Relaxed structures from a DFT study of gaseous Ru(NMe2)2; name: bis(dimethylamido)ruthenium

They can include metastable forms and fragments. An ion may have rearranged or come apart. Learned potentials proposed many of the starting structures.

The neutral form of Ru(NMe2)2 (4 C, 12 H, 2 N and 1 Ru atoms, triplet), relaxed in ωB97X-D3(BJ):
19
pbc="F F F"
Ru 0.248 -0.898 0.925
C -2.53 -0.506 0.134
N -1.444 -0.106 1.011
C -1.65 1.218 1.572
H -2.681 0.217 -0.692
H -3.482 -0.578 0.693
H -2.32 -1.494 -0.304
H -2.554 1.239 2.21
H -1.779 1.985 0.783
H -0.79 1.504 2.197
C 1.633 -1.165 -1.625
N 1.638 -0.595 -0.289
C 2.518 0.555 -0.186
H 1.345 -0.419 -2.392
H 2.636 -1.548 -1.894
H 0.926 -2.007 -1.677
H 2.465 0.985 0.826
H 3.569 0.265 -0.376
H 2.252 1.346 -0.916

The cation of Ru(NMe2)2 (4 C, 12 H, 2 N and 1 Ru atoms, charge +1, doublet), relaxed in ωB97X-D3(BJ):
19
pbc="F F F"
Ru 0.296 -1.039 1.078
C -2.332 -0.583 0.049
N -1.266 -0.137 0.939
C -1.423 1.219 1.45
H -2.404 0.078 -0.831
H -3.296 -0.561 0.583
H -2.141 -1.613 -0.289
H -2.362 1.293 2.024
H -1.463 1.944 0.62
H -0.584 1.476 2.113
C 1.391 -1.108 -1.565
N 1.465 -0.56 -0.216
C 2.325 0.61 -0.078
H 1.009 -0.351 -2.271
H 2.396 -1.418 -1.895
H 0.728 -1.986 -1.584
H 2.328 0.959 0.966
H 3.356 0.349 -0.365
H 1.975 1.428 -0.73

The anion of Ru(NMe2)2 (4 C, 12 H, 2 N and 1 Ru atoms, charge -1, quartet), relaxed in ωB97X-D3(BJ):
19
pbc="F F F"
Ru 0 -0.001 0
C 2.67 0.667 1.35
N 1.848 0.777 0.178
C 2.521 1.521 -0.85
H 2.153 0.097 2.139
H 3.639 0.148 1.145
H 2.938 1.664 1.781
H 3.483 1.044 -1.163
H 1.89 1.608 -1.748
H 2.783 2.559 -0.525
C -2.132 -2.095 -0.675
N -1.847 -0.779 -0.178
C -3.058 -0.093 0.175
H -2.669 -2.729 0.074
H -1.204 -2.623 -0.945
H -2.782 -2.078 -1.586
H -3.753 0.024 -0.694
H -3.64 -0.629 0.966
H -2.84 0.917 0.558
